Relaxed surfaces of MgBeO2 (I-42d)

Miller indices refer to the conventional cell with roughly a = 4.3 Å, c = 7.7 Å. A slab's termination, or an adsorbate's site, needn't be the most stable one. Unless it was free, the lattice is the bulk crystal's, which may come from another functional.

A (110) slab (8 Be, 8 Mg and 16 O atoms), relaxed in r2SCAN:
32
Lattice="4.9555 0 0 -1.235 4.7992 0 0 0 25.2946" pbc="T T F"
O -0.541 4.026 7.233
Mg 1.189 4.794 7.353
O 2.809 1.867 7.539
Be 4.188 2.564 7.616
O 0.278 1.941 8.672
Mg 4.927 0.039 8.843
Be 1.886 2.378 8.822
O 1.923 4.035 9.014
O 2.548 1.647 10.201
Mg -0.605 2.412 10.39
Be 1.251 4.787 10.362
O -0.353 4.347 10.534
O 2.133 4.319 11.708
Mg 1.876 2.38 11.891
Be -1.228 4.796 11.881
O 0.059 1.658 12.069
O -0.559 4.058 13.226
Be -0.61 2.396 13.413
Mg 1.259 4.78 13.404
O 2.75 1.92 13.586
O 0.265 1.947 14.761
Mg 0.013 0.012 14.905
Be 1.868 2.388 14.932
O 1.931 4.047 15.093
O 2.541 1.635 16.281
Mg 4.31 2.439 16.451
Be 1.269 4.777 16.472
O -0.339 4.341 16.622
Be 4.806 0.165 17.678
O 2.192 4.267 17.756
Mg 1.807 2.394 17.942
O 0.076 1.626 18.061

A (102) slab (16 Be, 16 Mg and 32 O atoms), relaxed in r2SCAN:
64
Lattice="4.2938 0 0 0 11.6234 0 0 0 24.7791" pbc="T T F"
O 3.392 1.631 7.257
Mg 4.163 8.562 7.347
O 3.044 10.09 7.254
Mg 4.206 11.565 7.318
O 3.584 4.316 7.443
O 3.219 6.957 7.55
Be 4.125 2.903 7.657
Be 4.108 5.725 7.692
Mg 2.178 1.314 8.738
Mg 2.123 4.267 8.721
O 1.038 5.877 8.696
Be 2.13 7.127 8.746
O 1.311 8.576 8.685
Be 2.179 10.013 8.656
O 0.896 2.776 8.832
O 1.113 11.304 8.833
O 3.247 10.079 9.983
O 3.489 1.181 10.213
O 2.964 7.014 10.242
Mg 0.022 8.441 10.184
Be 0.018 11.351 10.171
Be 0.014 2.64 10.268
Mg 4.276 5.546 10.337
O 3.21 3.906 10.401
O 1.077 2.694 11.539
Mg 2.153 1.057 11.639
Mg 2.171 9.765 11.584
O 0.85 11.213 11.613
Be 2.155 3.961 11.701
O 1.331 5.412 11.733
Be 2.151 6.87 11.688
O 1.081 8.14 11.813
O 3.228 6.909 12.966
O 3.478 9.637 13.046
Mg 0.006 2.369 13.14
Be 0.004 8.179 13.091
Be 0.008 11.088 13.079
O 3.224 0.732 13.24
O 2.997 3.836 13.166
Mg 0.024 5.284 13.195
Mg 2.129 9.503 14.442
O 1.063 11.143 14.378
Be 2.16 0.785 14.511
O 0.817 8.036 14.537
O 1.343 2.245 14.566
Be 2.165 3.698 14.609
Mg 2.169 6.608 14.595
O 1.1 4.971 14.797
O 3.043 0.65 15.947
O 3.26 3.745 15.947
Mg 0.031 2.112 16.041
Be 4.277 7.922 16.033
Be 0.032 5.036 16.124
O 3.458 6.473 16.094
O 3.185 9.173 16.083
Mg 4.27 10.782 16.058
Be 1.978 0.523 17.122
Be 1.961 9.325 17.087
O 1.072 8.092 17.23
O 1.437 10.733 17.336
Mg 2.016 6.487 17.432
O 1.245 1.795 17.522
Mg 2.059 3.484 17.462
O 0.897 4.959 17.525

A (101) slab (12 Be, 12 Mg and 24 O atoms), relaxed in r2SCAN:
48
Lattice="4.2938 0 0 0 8.9326 0 0 0 25.6157" pbc="T T F"
O 2.802 7.537 7.152
Mg 3.854 6.056 7.611
Mg 3.174 0.333 7.963
Be 1.637 7.626 8.156
O 3.14 4.479 8.327
O 1.077 0.13 8.374
Be 4.103 3.404 8.845
O 1.102 6.324 8.834
O 3.614 1.952 9.014
Be 2.052 5.024 9.406
Be 0.223 0.64 9.7
O 1.018 3.814 9.775
O 3.385 8.432 9.897
Mg 2.192 2.325 10.333
Mg 0.015 6.834 10.424
O 2.931 5.49 10.851
O 0.95 1.038 11.041
Mg 4.275 4.118 11.426
Mg 2.227 8.555 11.42
O 3.228 2.594 12.017
O 1.083 7.085 12.079
Be 2.149 5.827 12.314
Be 0.034 1.388 12.388
O 1.352 4.454 12.76
O 3.499 0.004 12.856
Be 2.18 3.07 13.228
Be 0.002 7.563 13.302
O 3.23 6.305 13.537
O 1.081 1.864 13.599
Mg 2.128 0.339 14.19
Mg 0.08 4.836 14.196
O 3.097 3.419 14.575
O 0.784 7.9 14.765
Mg 2.162 6.556 15.192
Mg 0.045 2.133 15.283
O 1.238 4.958 15.719
O 3.164 0.644 15.841
Be 2.37 3.818 15.915
Be 4.199 8.367 16.21
O 1.467 2.506 16.602
Be 1.956 1.054 16.77
O 3.249 7.066 16.781
O 3.223 4.327 17.242
O 0.993 8.911 17.289
Be 3.784 5.764 17.459
Mg 1.027 4.125 17.653
Mg 1.707 7.334 18.004
O 0.655 5.853 18.464

A (103) slab (20 Be, 20 Mg and 40 O atoms), relaxed in r2SCAN with the first 30 atoms held:
80
Lattice="7.8378 0 0 2.3523 8.2592 0 0 0 25.4746" pbc="T T F"
Be 2.738 1.453 10.785
Be 3.914 5.582 10.785
O 4.201 2.152 11.192
O 5.377 6.282 11.192
Mg 5.481 0.671 11.343
Mg 6.657 4.801 11.343
O 7.213 1.55 11.622
O 8.39 5.679 11.622
Mg 1.562 4.02 11.901
Mg 2.738 8.149 11.901
O 2.253 0.474 12.052
O 3.429 4.604 12.052
Be 4.304 3.239 12.458
Be 5.481 7.368 12.458
O 5.902 3.644 12.737
O 7.079 7.773 12.737
Be 7.047 2.457 13.016
Be 8.223 6.587 13.016
O 8.51 3.157 13.423
O 9.687 7.286 13.423
Mg 1.952 1.676 13.574
Mg 3.128 5.806 13.574
O 3.685 2.555 13.853
O 4.861 6.684 13.853
Mg 4.695 0.895 14.132
Mg 5.871 5.025 14.132
O 6.562 1.479 14.283
O 7.739 5.609 14.283
Be 7.438 0.114 14.689
Be 8.614 4.244 14.689
O 6.88 0.06 7.05
Mg 0.508 1.367 7.211
Mg 9.623 6.52 7.43
O 2.254 2.208 7.535
O 3.681 6.634 7.745
Be 3.402 1.384 8.209
O 4.936 1.581 8.302
Be 4.61 5.56 8.3
O 6.166 5.666 8.336
Be 6.233 0.616 8.429
O 8.827 5.227 8.689
Be 7.33 4.784 8.79
Mg 2.206 3.679 8.893
O 7.699 1.229 9.05
Mg 3.467 7.942 9.179
O 2.864 0.492 9.434
O 3.973 4.573 9.368
Mg 5.112 2.999 9.593
Mg 6.314 7.174 9.563
O 6.979 3.639 9.817
O 8.175 7.695 9.781
Be 7.868 2.253 10.246
Be 9.019 6.424 10.292
O 1.61 2.661 10.505
O 2.751 6.742 10.537
O 1.214 0.483 14.926
O 2.371 4.686 14.99
Be 4.775 7.739 15.029
Be 3.492 3.507 15.247
O 4.981 4.244 15.682
O 6.104 8.221 15.666
Mg 6.188 2.7 15.872
Mg 7.463 6.812 15.93
O 7.972 3.463 16.013
O 9.259 7.523 16.12
Mg 1.205 1.861 16.327
O 3.086 2.512 16.41
Mg 2.429 5.805 16.678
Be 5.321 5.324 16.836
Be 3.987 1.213 17.027
O 5.571 1.349 17.076
Be 6.831 0.465 17.186
O 6.823 5.463 17.202
O 4.221 6.316 17.224
Be 8.012 4.455 17.256
O 0.353 0.871 17.759
O 1.544 4.541 17.959
Mg 4.222 8.005 18.165
Mg 2.645 2.964 18.273
O 3.177 1.083 18.415
